Relaxed structures from a DFT study of one HCl molecule in hydrogenated amorphous silicon carbonitride (SiCN:H) with 39% H (modelled as Si36N22C28H54)

They can include metastable forms, forms that only their symmetry keeps from distorting, and reference structures, such as a clean host or a free molecule. Many lattices were held, and may come from another functional. Learned potentials proposed many of the starting structures, and made any amorphous part.

A cell of the film with one added HCl (28 C, 1 Cl, 55 H, 22 N and 36 Si atoms), relaxed in r2SCAN+rVV10:
142
Lattice="11.5693 0.2679 -0.4327 0.2692 11.4984 0.0281 -0.4302 0.0328 11.6362" pbc="T T T"
C 7.862 11.097 0.098
Si 8.803 1.014 0.298
H 8.25 3.424 0.256
C 5.374 6.925 0.327
N 4.949 3.018 0.379
H 10.562 5.898 0.379
H 0.401 3.485 0.539
H 0.498 5.394 0.583
Cl 9.311 6.213 0.621
H 11.401 8.493 0.715
H 3.552 9.774 0.695
C 0.174 2.446 0.762
Si 3.407 3.706 0.938
C 8.001 2.622 0.968
H 11.008 2.751 1.131
Si 3.673 6.82 1.075
H 6.14 6.857 1.107
C 0.721 8.867 1.118
H 4.774 10.851 1.063
C 5.042 0.286 1.224
Si 1.755 1.537 1.177
Si 0.339 10.699 1.183
C 10.159 0.323 1.539
Si 6.268 3.111 1.542
Si 6.969 11.052 1.801
N 1.776 11.448 1.831
H 10.698 1.22 1.875
H 8.575 2.886 1.875
H 6.422 4.542 1.921
C 3.35 5.225 1.953
C 2.892 2.434 2.259
H 4.054 8.943 2.301
H 11.535 6.907 2.458
C 3.457 8.042 2.486
Si 4.302 1.274 2.593
H 4.265 5.07 2.553
Si 1.644 8.459 2.703
N 6.265 9.804 2.838
N 7.777 0.389 2.951
N 5.708 2.24 2.963
H 6.855 9.012 3.098
Si 9.673 11.283 3.212
H 9.622 9.795 3.279
Si 2.104 5.491 3.424
C 0.903 6.909 3.386
Si 2.106 11.342 3.511
H 5.62 6.762 3.658
N 1.449 9.787 3.811
Si 2.074 2.666 3.898
N 1.126 4.117 3.897
C 3.909 11.595 3.926
Si 6.863 1.452 3.984
Si 4.288 7.327 4.035
N 1.027 1.27 4.127
H 7.346 3.628 4.225
Si 5.332 10.388 4.235
H 0.661 7.043 4.45
N 7.713 2.775 4.647
N 3.327 5.92 4.643
H 10.749 5.723 4.67
H 1.144 9.508 4.731
N 10.531 11.726 4.78
Si 11.362 1.584 4.89
N 10.486 3.087 4.905
H 5.438 4.414 4.974
C 5.9 0.389 5.156
Si -0.036 4.218 5.234
H 9.54 8.642 5.241
C 4.736 8.809 5.165
C 3.214 2.779 5.433
Si 4.151 1.07 5.457
Si 4.053 4.537 5.496
H 8.569 5.591 5.552
Si 8.945 3.131 5.783
H 3.857 9.106 5.757
H 5.5 8.471 5.883
H 8.34 9.755 5.918
H 6.502 0.229 6.058
C 9.333 9.318 6.078
H 1.531 10.131 6.224
Si 10.652 10.63 6.22
H 0.79 8.513 6.316
C 8.659 4.875 6.376
N 0.924 4.212 6.682
N 0.726 1.446 6.791
H 1.485 5.057 6.805
C 0.79 9.52 6.759
N 3.803 0.291 6.946
Si 1.892 2.779 6.865
H 7.722 4.904 6.946
H 9.464 5.22 7.037
H 9.297 8.716 6.992
H 4.505 10.866 7.006
N 8.513 2.089 7.161
N 4.054 4.943 7.176
H 7.549 2.425 7.301
H 4.175 5.915 7.44
C 10.625 11.5 7.909
H 5.486 2.901 7.962
H 7.185 10.989 7.951
Si 0.322 0.839 8.345
H 2.884 8.648 8.307
Si 8.8 0.92 8.411
Si 4.309 3.729 8.379
Si 1.663 9.506 8.407
Si 3.288 0.781 8.495
C 2.804 2.617 8.478
H 0.659 6.079 8.709
N 7.745 11.329 8.729
H 11.203 5.007 8.82
C 2.045 11.266 8.891
H 9.268 8.615 9.181
H 5.57 1.114 9.32
H 10.821 6.69 9.277
Si 10.9 10.353 9.435
N 0.177 2.168 9.523
C 0.061 5.704 9.544
H 4.642 4.397 9.652
N 0.616 8.886 9.676
C 4.661 0.706 9.77
H 6.653 9.272 9.854
Si 1.774 2.692 10.046
C 9.402 9.368 9.974
H 5.158 11.145 9.998
H 8.507 2.659 10.077
Si 7.77 10.228 10.112
C 8.985 1.671 10.167
Si 10.785 1.832 10.435
H 3.572 9.463 10.642
Si 1.901 11.268 10.721
H 9.654 8.802 10.876
N 1.995 4.075 11.11
Si 1.072 5.539 11.082
C 0.04 11.29 11.085
Si 1.361 8.526 11.239
C 2.303 1.382 11.254
H 5.11 6.141 11.25
C 2.751 9.731 11.317
H 6.607 11.681 11.259
Si 4.141 1.401 11.431
N 2.005 6.935 11.444
H 5.088 7.906 11.434

A cell of the film with one added HCl (28 C, 1 Cl, 55 H, 22 N and 36 Si atoms), relaxed in r2SCAN+rVV10:
142
Lattice="11.5693 0.2679 -0.4327 0.2692 11.4984 0.0281 -0.4302 0.0328 11.6362" pbc="T T T"
C 7.867 11.112 0.102
Si 8.812 1.025 0.302
H 8.264 3.444 0.269
C 5.351 6.934 0.303
N 4.953 3.024 0.381
H 0.392 3.496 0.555
H 0.462 5.391 0.568
H 11.402 8.496 0.713
H 3.553 9.775 0.694
C 0.178 2.452 0.767
Si 3.402 3.712 0.937
C 8.009 2.64 0.979
H 11.012 2.746 1.136
Si 3.658 6.823 1.068
H 6.126 7.026 1.071
C 0.718 8.877 1.118
H 4.778 10.856 1.068
C 5.046 0.291 1.23
Si 1.757 1.542 1.18
Si 0.34 10.706 1.185
C 10.162 0.332 1.544
Si 6.265 3.094 1.541
Si 6.974 11.054 1.804
N 1.777 11.452 1.834
H 10.704 1.225 1.883
H 8.576 2.89 1.894
H 6.413 4.546 1.918
C 3.349 5.229 1.955
H 7.668 5.599 2.217
C 2.895 2.437 2.262
H 4.048 8.947 2.299
H 11.557 6.881 2.394
Cl 8.642 6.417 2.492
C 3.452 8.045 2.485
Si 4.3 1.275 2.598
H 4.264 5.079 2.555
Si 1.639 8.46 2.7
N 6.274 9.804 2.837
N 7.781 0.398 2.95
N 5.71 2.247 2.967
H 6.853 8.998 3.08
Si 9.676 11.289 3.216
H 9.621 9.801 3.282
Si 2.102 5.493 3.424
C 0.895 6.904 3.366
Si 2.106 11.342 3.514
H 5.612 6.757 3.647
N 1.447 9.788 3.813
Si 2.075 2.668 3.901
N 1.128 4.118 3.904
C 3.911 11.593 3.929
Si 6.867 1.455 3.986
Si 4.284 7.328 4.031
N 1.029 1.271 4.13
Si 5.338 10.385 4.233
H 7.263 3.634 4.317
H 0.607 7.031 4.419
N 7.715 2.781 4.646
N 3.323 5.924 4.644
H 10.765 5.735 4.698
H 1.153 9.506 4.735
N 10.529 11.734 4.784
Si 11.365 1.59 4.893
N 10.489 3.093 4.909
H 5.433 4.425 4.962
C 5.903 0.389 5.154
Si -0.029 4.224 5.243
H 9.529 8.649 5.243
C 4.743 8.806 5.161
C 3.22 2.778 5.434
Si 4.155 1.068 5.46
Si 4.05 4.541 5.495
H 8.576 5.601 5.533
Si 8.948 3.144 5.783
H 3.869 9.101 5.76
H 5.513 8.463 5.872
H 8.335 9.767 5.921
H 6.508 0.228 6.054
C 9.327 9.327 6.08
H 1.526 10.141 6.226
Si 10.649 10.636 6.223
H 0.787 8.521 6.315
C 8.651 4.89 6.363
N 0.931 4.207 6.688
N 0.731 1.447 6.793
H 1.479 5.058 6.829
C 0.787 9.527 6.76
Si 1.899 2.778 6.869
H 7.703 4.919 6.916
N 3.81 0.291 6.951
H 9.442 5.236 7.038
H 9.29 8.724 6.994
H 4.507 10.864 7.01
N 8.523 2.11 7.171
N 4.065 4.944 7.174
H 7.56 2.448 7.313
H 4.177 5.917 7.44
C 10.625 11.509 7.912
H 5.492 2.901 7.964
H 7.182 11.011 7.955
Si 0.326 0.844 8.348
H 2.88 8.65 8.308
Si 8.805 0.935 8.414
Si 4.314 3.73 8.379
Si 1.66 9.51 8.408
Si 3.29 0.783 8.499
C 2.811 2.618 8.482
H 0.746 6.096 8.714
N 7.748 11.344 8.732
H 11.264 5.015 8.751
C 2.046 11.27 8.893
H 10.855 6.691 9.209
H 9.266 8.627 9.178
H 5.571 1.117 9.324
Si 10.9 10.362 9.438
N 0.182 2.174 9.525
C 0.105 5.708 9.512
H 4.649 4.401 9.651
N 0.612 8.894 9.677
C 4.664 0.707 9.775
H 6.649 9.292 9.858
C 9.398 9.375 9.976
H 5.162 11.147 10.004
Si 1.779 2.7 10.05
H 8.512 2.672 10.08
Si 7.769 10.244 10.114
C 8.99 1.684 10.173
Si 10.791 1.843 10.438
H 3.568 9.468 10.64
Si 1.901 11.272 10.723
H 9.656 8.808 10.876
N 1.996 4.08 11.114
Si 1.04 5.536 11.1
C 0.039 11.298 11.088
H 6.342 0.197 11.236
Si 1.358 8.526 11.239
C 2.306 1.385 11.257
H 5.133 6.08 11.33
H 4.998 7.845 11.29
C 2.749 9.733 11.318
Si 4.141 1.402 11.434
N 1.991 6.936 11.445

A cell of the film with one added HCl (28 C, 1 Cl, 55 H, 22 N and 36 Si atoms), relaxed in r2SCAN+rVV10:
142
Lattice="11.5693 0.2679 -0.4327 0.2692 11.4984 0.0281 -0.4302 0.0328 11.6362" pbc="T T T"
C 7.862 11.097 0.101
Si 8.807 1.011 0.308
H 8.271 3.425 0.286
C 5.363 6.912 0.307
N 4.952 3.011 0.383
H 0.45 5.393 0.544
H 0.389 3.49 0.562
H 11.408 8.486 0.71
H 3.553 9.767 0.692
C 0.176 2.445 0.773
Si 3.406 3.702 0.937
C 8.008 2.617 0.987
H 11.009 2.736 1.142
Si 3.665 6.813 1.066
H 6.139 6.834 1.077
C 0.722 8.868 1.117
H 4.771 10.845 1.068
C 5.04 0.279 1.228
Si 1.756 1.534 1.183
Si 0.34 10.697 1.185
C 10.16 0.316 1.546
Si 6.269 3.104 1.547
Si 6.967 11.044 1.802
N 1.776 11.444 1.835
H 10.7 1.212 1.883
H 8.568 2.861 1.908
H 6.421 4.536 1.928
C 3.353 5.22 1.952
C 2.896 2.428 2.263
H 4.055 8.936 2.298
H 11.557 6.879 2.402
H 4.27 5.071 2.549
C 3.459 8.034 2.482
Si 4.302 1.266 2.597
Si 1.645 8.452 2.698
N 6.264 9.795 2.839
N 7.777 0.376 2.954
N 5.711 2.23 2.969
H 6.855 9.006 3.103
Si 9.674 11.277 3.218
H 9.628 9.789 3.291
Si 2.109 5.484 3.42
C 0.902 6.896 3.367
Si 2.107 11.334 3.514
H 5.621 6.755 3.655
N 1.451 9.777 3.812
Si 2.078 2.658 3.901
N 1.131 4.11 3.898
C 3.909 11.587 3.931
Si 6.863 1.437 3.987
Si 4.288 7.319 4.032
N 1.029 1.263 4.132
Si 5.33 10.378 4.238
H 7.302 3.607 4.27
H 0.623 7.026 4.422
N 3.328 5.913 4.642
N 7.716 2.756 4.652
H 10.758 5.72 4.668
H 1.181 9.488 4.74
N 10.524 11.73 4.787
Si 11.364 1.582 4.893
N 10.49 3.086 4.904
H 5.439 4.411 4.973
C 5.9 0.376 5.159
Si -0.027 4.215 5.232
C 4.735 8.798 5.165
H 9.537 8.638 5.261
C 3.217 2.772 5.437
H 8.52 5.572 5.442
Si 4.152 1.062 5.462
Si 4.054 4.532 5.498
Si 8.949 3.137 5.777
H 3.857 9.094 5.758
H 5.5 8.459 5.882
H 8.333 9.759 5.916
H 6.502 0.217 6.061
C 9.325 9.322 6.088
H 1.519 10.146 6.227
Si 10.646 10.633 6.227
C 8.641 4.902 6.302
H 0.785 8.522 6.312
N 0.927 4.208 6.68
N 0.725 1.447 6.795
H 1.484 5.055 6.811
C 0.783 9.527 6.761
Si 1.896 2.776 6.869
H 7.713 4.949 6.885
H 9.455 5.307 6.916
N 3.806 0.287 6.953
H 9.28 8.731 7.009
H 4.51 10.864 7.017
N 8.542 2.152 7.205
N 4.058 4.941 7.176
H 7.598 2.528 7.38
H 4.188 5.914 7.434
C 10.62 11.508 7.913
H 5.499 2.92 8.011
H 7.179 11.016 7.952
H 2.879 8.65 8.306
Si 0.321 0.843 8.35
Si 8.804 0.937 8.421
Si 4.305 3.741 8.396
Si 1.659 9.509 8.408
Si 3.287 0.782 8.5
C 2.806 2.618 8.483
H 11.301 5.016 8.716
H 0.787 6.097 8.704
N 7.746 11.346 8.729
C 2.041 11.269 8.893
H 8.836 5.113 9.206
H 10.886 6.698 9.178
H 9.262 8.617 9.18
H 5.567 1.112 9.325
Si 10.897 10.357 9.438
N 0.175 2.172 9.53
C 0.132 5.709 9.49
H 4.602 4.428 9.667
N 0.61 8.889 9.676
C 4.66 0.701 9.775
H 6.647 9.287 9.843
Cl 7.919 5.624 9.944
C 9.395 9.37 9.973
H 5.156 11.14 10
Si 1.775 2.694 10.053
H 8.496 2.655 10.1
Si 7.766 10.239 10.107
C 8.987 1.673 10.181
Si 10.788 1.836 10.445
H 3.569 9.462 10.637
Si 1.899 11.267 10.723
H 9.65 8.805 10.875
N 1.993 4.072 11.117
Si 1.047 5.532 11.093
C 0.037 11.291 11.089
H 5.077 6.129 11.226
Si 1.361 8.521 11.236
C 2.303 1.378 11.258
C 2.75 9.728 11.315
H 6.608 11.685 11.265
Si 4.14 1.395 11.436
N 1.997 6.931 11.442
H 5.076 7.893 11.415

A cell of the film with one added HCl (28 C, 1 Cl, 55 H, 22 N and 36 Si atoms), relaxed in r2SCAN+rVV10:
142
Lattice="11.5693 0.2679 -0.4327 0.2692 11.4984 0.0281 -0.4302 0.0328 11.6362" pbc="T T T"
C 7.856 11.109 0.135
Si 8.799 1.024 0.336
H 8.25 3.441 0.303
C 5.334 6.913 0.317
N 4.937 3.009 0.412
H 0.381 3.484 0.589
H 0.472 5.375 0.647
H 11.39 8.487 0.748
H 3.539 9.765 0.725
C 0.166 2.441 0.8
C 7.995 2.635 1.01
Si 3.392 3.699 0.967
Si 3.647 6.81 1.096
H 6.132 6.876 1.064
H 4.764 10.841 1.104
Si 1.746 1.531 1.214
H 10.999 2.736 1.169
C 0.706 8.867 1.151
Si 0.328 10.699 1.218
C 5.03 0.278 1.261
C 10.15 0.326 1.576
Si 6.252 3.108 1.576
Si 6.962 11.056 1.836
H 10.695 1.218 1.916
H 8.562 2.89 1.925
N 1.766 11.441 1.868
H 6.39 4.541 1.953
C 3.337 5.218 1.986
C 2.884 2.427 2.296
H 4.039 8.938 2.33
H 11.539 6.879 2.441
C 3.445 8.035 2.514
Si 4.293 1.268 2.629
H 4.254 5.066 2.583
Si 1.627 8.452 2.732
N 6.273 9.8 2.874
N 7.771 0.393 2.985
N 5.7 2.236 2.999
Cl 8.39 6.776 2.979
H 6.929 9.073 3.171
Si 9.665 11.285 3.249
H 7.122 6.648 3.265
H 9.615 9.799 3.319
C 0.885 6.896 3.403
Si 2.09 5.482 3.451
Si 2.098 11.334 3.547
H 5.591 6.738 3.674
N 1.444 9.777 3.848
Si 2.066 2.658 3.934
N 1.12 4.11 3.94
Si 6.856 1.453 4.021
C 3.903 11.585 3.963
Si 4.255 7.328 4.066
N 1.021 1.262 4.165
H 7.354 3.63 4.251
Si 5.332 10.385 4.267
H 0.607 7.025 4.459
N 7.707 2.777 4.684
H 10.755 5.726 4.728
N 3.318 5.919 4.673
H 1.135 9.498 4.766
N 10.52 11.729 4.817
Si 11.355 1.583 4.928
N 10.481 3.087 4.946
H 5.427 4.418 4.993
C 5.895 0.387 5.193
C 4.752 8.793 5.192
Si -0.038 4.217 5.281
H 9.499 8.65 5.277
Si 4.145 1.063 5.494
C 3.209 2.772 5.468
Si 4.045 4.532 5.528
H 8.604 5.603 5.612
Si 8.939 3.133 5.822
H 3.889 9.08 5.813
H 5.535 8.444 5.886
H 8.317 9.777 5.957
H 6.497 0.229 6.095
C 9.306 9.329 6.114
H 0.768 8.511 6.346
H 1.51 10.13 6.256
Si 10.635 10.63 6.256
C 8.657 4.873 6.427
N 0.923 4.205 6.726
N 0.721 1.441 6.827
C 0.77 9.517 6.791
Si 1.888 2.772 6.904
H 1.475 5.054 6.863
N 3.799 0.283 6.983
H 7.704 4.904 6.97
H 9.266 8.728 7.029
H 4.514 10.864 7.048
H 9.446 5.194 7.117
N 8.504 2.092 7.2
N 4.054 4.935 7.207
H 7.542 2.434 7.342
H 4.168 5.908 7.474
C 10.613 11.501 7.945
H 5.482 2.893 7.999
H 7.178 10.993 7.988
H 2.864 8.638 8.338
Si 0.313 0.836 8.381
Si 8.791 0.925 8.448
Si 4.303 3.721 8.414
Si 1.645 9.5 8.439
Si 3.278 0.772 8.532
C 2.8 2.609 8.516
H 0.654 6.059 8.766
N 7.736 11.334 8.767
H 11.181 4.995 8.862
C 2.033 11.259 8.925
H 9.251 8.62 9.211
H 10.799 6.68 9.307
H 5.558 1.105 9.357
Si 10.886 10.353 9.469
N 0.17 2.165 9.558
C 0.04 5.69 9.592
H 4.635 4.394 9.684
N 0.597 8.883 9.708
C 4.651 0.694 9.807
H 6.638 9.283 9.896
C 9.385 9.367 10.009
H 5.149 11.134 10.036
Si 1.766 2.691 10.084
H 8.502 2.666 10.111
C 8.978 1.677 10.204
Si 7.757 10.237 10.151
Si 10.779 1.833 10.471
H 3.554 9.456 10.671
Si 1.888 11.262 10.755
H 9.647 8.8 10.908
N 1.981 4.07 11.147
C 0.026 11.287 11.12
Si 1.021 5.523 11.153
H 6.331 0.195 11.267
C 2.292 1.374 11.289
H 5.051 6.113 11.256
Si 1.344 8.516 11.269
C 2.735 9.722 11.348
H 5.018 7.88 11.394
Si 4.128 1.391 11.467
N 1.976 6.926 11.477

A cell of the film with one added HCl (28 C, 1 Cl, 55 H, 22 N and 36 Si atoms), relaxed in r2SCAN+rVV10:
142
Lattice="11.5693 0.2679 -0.4327 0.2692 11.4984 0.0281 -0.4302 0.0328 11.6362" pbc="T T T"
C 7.855 11.107 0.136
Si 8.797 1.023 0.335
H 8.243 3.438 0.294
C 5.336 6.918 0.324
N 4.936 3.01 0.412
H 0.379 3.485 0.586
H 0.466 5.379 0.635
H 11.39 8.488 0.746
H 3.54 9.767 0.725
C 0.165 2.441 0.799
C 7.993 2.635 1.006
Si 3.39 3.7 0.967
Si 3.647 6.812 1.098
H 6.132 6.871 1.073
H 4.765 10.843 1.103
Si 1.745 1.532 1.213
H 10.998 2.736 1.167
C 0.705 8.868 1.15
Si 0.327 10.699 1.218
C 5.03 0.28 1.261
C 10.149 0.327 1.576
Si 6.251 3.108 1.575
Si 6.962 11.058 1.836
H 10.693 1.219 1.915
H 8.563 2.895 1.917
N 1.765 11.443 1.867
H 6.389 4.542 1.951
C 3.336 5.219 1.986
C 2.883 2.428 2.295
H 4.036 8.94 2.331
H 11.538 6.879 2.438
C 3.443 8.036 2.516
Si 4.292 1.269 2.629
H 4.252 5.065 2.584
Si 1.625 8.453 2.732
N 6.273 9.802 2.875
N 7.77 0.396 2.985
N 5.699 2.238 2.998
Cl 8.382 6.745 3.017
H 6.924 9.069 3.167
Si 9.663 11.286 3.249
H 7.108 6.639 3.292
H 9.611 9.8 3.318
C 0.883 6.897 3.402
Si 2.088 5.483 3.452
Si 2.097 11.335 3.547
H 5.587 6.739 3.674
N 1.442 9.778 3.847
Si 2.064 2.66 3.933
N 1.118 4.111 3.939
Si 6.856 1.456 4.021
C 3.902 11.587 3.963
Si 4.252 7.33 4.068
N 1.02 1.264 4.164
H 7.38 3.632 4.229
Si 5.332 10.387 4.267
H 0.602 7.025 4.457
N 7.705 2.78 4.687
H 10.753 5.727 4.729
N 3.315 5.921 4.673
H 1.131 9.5 4.765
N 10.521 11.728 4.816
Si 11.354 1.583 4.927
N 10.479 3.087 4.945
H 5.425 4.422 4.992
C 5.895 0.389 5.193
C 4.751 8.795 5.193
Si -0.041 4.217 5.28
H 9.502 8.648 5.275
Si 4.144 1.064 5.494
C 3.208 2.774 5.468
Si 4.043 4.534 5.528
H 8.6 5.604 5.637
Si 8.938 3.132 5.825
H 3.889 9.082 5.814
H 5.534 8.445 5.886
H 8.319 9.772 5.96
H 6.496 0.231 6.096
C 9.309 9.325 6.114
H 0.771 8.511 6.348
H 1.513 10.129 6.256
Si 10.636 10.629 6.255
C 8.666 4.868 6.444
N 0.92 4.205 6.724
N 0.72 1.441 6.826
C 0.772 9.517 6.791
Si 1.887 2.773 6.904
H 1.472 5.054 6.863
N 3.798 0.285 6.983
H 7.721 4.894 7.002
H 9.273 8.722 7.027
H 4.51 10.865 7.047
H 9.465 5.183 7.124
N 8.498 2.081 7.194
N 4.051 4.937 7.206
H 7.532 2.412 7.327
H 4.166 5.91 7.474
C 10.613 11.5 7.945
H 5.481 2.896 7.998
H 7.177 10.988 7.989
H 2.866 8.64 8.339
Si 0.313 0.836 8.38
Si 8.789 0.92 8.447
Si 4.302 3.723 8.413
Si 1.647 9.501 8.44
Si 3.278 0.774 8.532
C 2.799 2.611 8.515
H 11.202 4.999 8.84
H 0.674 6.071 8.762
N 7.735 11.329 8.768
C 2.033 11.26 8.925
H 9.251 8.621 9.207
H 10.808 6.68 9.291
H 5.557 1.108 9.357
Si 10.887 10.352 9.469
N 0.169 2.165 9.557
C 0.053 5.694 9.58
H 4.633 4.396 9.684
N 0.6 8.883 9.708
C 4.651 0.697 9.807
H 6.639 9.279 9.9
C 9.386 9.365 10.008
H 5.149 11.137 10.035
Si 1.765 2.692 10.083
H 8.5 2.664 10.108
C 8.976 1.675 10.202
Si 7.758 10.234 10.152
Si 10.778 1.832 10.47
H 3.555 9.458 10.671
Si 1.888 11.263 10.754
H 9.649 8.793 10.904
N 1.98 4.071 11.147
Si 1.023 5.526 11.148
C 0.026 11.288 11.12
H 6.33 0.191 11.266
C 2.291 1.375 11.289
H 5.053 6.124 11.255
Si 1.345 8.517 11.27
C 2.736 9.724 11.349
H 5.024 7.89 11.411
Si 4.127 1.393 11.467
N 1.978 6.927 11.478

A cell of the film with one added HCl (28 C, 1 Cl, 55 H, 22 N and 36 Si atoms), relaxed in r2SCAN+rVV10:
142
Lattice="11.2505 -0.0813 -0.3651 -0.0861 11.3931 0.3412 -0.3669 0.3356 11.7494" pbc="T T T"
Si 6.997 0.386 -0.072
H 9.19 2.8 0.066
C 9.472 3.861 0.07
Si 10.937 8.006 0.122
H 3.537 0.76 0.225
H 5.936 1.356 0.32
H 0.145 5.861 0.288
Si 3.984 6.312 0.337
Si 2.518 8.676 0.347
Si 5.415 8.985 0.367
H 9.262 9.591 0.444
H 0.332 10.732 0.359
N 9.453 8.624 0.69
Si 8.133 7.497 0.926
N 0.966 9.282 0.866
N 2.593 7.102 1.032
H 9.568 4.178 1.108
N -0.027 6.458 1.099
N 3.903 9.415 1.165
H 6.007 5.167 1.262
C 6.594 8.334 1.644
C 5.153 5.69 1.708
H 8.812 11.175 1.694
C 7.732 11.297 1.849
H 9.631 6.183 2.042
Si 1.337 6.668 2.14
H 7.716 0.765 2.184
H 4.577 4.939 2.266
N 8.707 6.552 2.278
Si 0.911 9.526 2.587
Si 5.727 7.082 2.846
H 9.308 9.336 2.788
Si 7.088 9.787 2.764
H -0.087 10.584 2.797
Si 3.934 9.301 2.941
H 11.001 4.561 3.006
N 0.532 7.932 3.11
H 1.982 1.104 3.263
N 2.132 5.66 3.258
H 4.162 2.967 3.369
N 2.393 9.91 3.393
H 5.269 11.342 3.398
H 9.685 1.023 3.54
H 9.38 4.179 3.572
H 1.783 4.785 3.647
N 4.203 7.655 3.589
C 8.624 9.204 3.647
C 5.423 10.267 3.574
C 10.442 4.17 3.857
Si 8.575 7.339 3.851
H 10.729 3.125 3.994
N 6.894 6.968 4.154
C 1.855 0.893 4.33
H 5.299 2.031 4.37
C 4.438 2.713 4.401
Si 3.059 6.596 4.429
C 9.353 0.622 4.504
H 8.296 0.885 4.637
H 0.855 1.253 4.599
H 6.065 4.886 4.573
H 5.453 10.127 4.665
Si 0.312 7.966 4.827
Si 9.522 10.162 4.942
Si 1.797 10.487 4.933
H 6.509 6.935 5.093
C 10.015 6.958 5.112
H 9.912 1.134 5.298
Si 2.99 1.969 5.286
Si 4.977 4.256 5.332
C 0.086 9.8 5.316
Si 10.518 5.176 5.427
N 1.904 7.476 5.392
N 1.914 3.281 5.529
N 3.651 5.403 5.56
H 0.992 2.936 5.787
H 8.277 4.522 6.123
Si 2.318 4.629 6.484
C 9.275 4.46 6.582
H 7.907 9.261 6.559
C 8.989 9.476 6.607
C 2.431 9.992 6.612
N 0.754 5.267 6.713
H 5.024 10.71 6.718
H 6.413 2.95 6.769
H 9.493 3.397 6.769
Si 9.889 7.827 6.841
N 3.546 1.36 6.851
C 5.589 3.649 6.999
Si 2.116 8.092 6.989
H 6.776 6.036 7.076
Si 0.624 9.992 7.138
Si 3.726 11.006 7.4
H 0.675 5.956 7.466
H 8.914 0.567 7.564
H 4.256 7.468 7.643
Si 4.223 2.685 7.841
C 0.425 8.228 7.802
H 6.375 8.37 7.955
C 3.026 4.144 8.137
Si 6.351 4.996 8.071
Si 9.306 10.559 8.095
N 9.025 7.019 8.152
C 3.313 7.433 8.209
Si 9.248 5.274 8.252
H 6.399 11.162 8.438
H 2.143 3.794 8.7
C -0.07 10.682 8.727
N 6.03 8.579 8.892
H 6.055 1.761 8.996
H 10.537 4.986 8.956
N 3.812 10.461 9.046
H 7.99 3.424 9.108
C 7.817 4.511 9.125
Si 3.592 5.696 9.072
N 5.328 5.817 9.204
H 0.247 11.638 9.153
C 5.003 1.857 9.292
Si 0.446 8.974 9.515
C 8.423 9.778 9.535
Si 6.616 10.132 9.483
Si 3.504 8.763 9.555
Si 8.855 7.934 9.666
Si 5.923 7.252 10.021
H 4.987 2.556 10.139
N 10.528 8.148 10.183
Si 4.256 11.624 10.272
N 1.967 8.963 10.371
H 8.929 10.271 10.37
H 2.488 1.706 10.455
H 7.58 1.436 10.78
C 2.974 5.414 10.829
Si 7.735 5.079 10.903
H 1.876 5.399 10.871
C 7.632 6.996 10.893
C 2.889 0.813 10.955
H 3.306 4.385 11.036
C 4.51 7.953 10.996
C 5.728 10.72 11.069
Cl 10.618 0.755 11.155
H 10.082 4.262 11.332
H 1.982 11.495 11.355
H 6.485 4.576 11.534
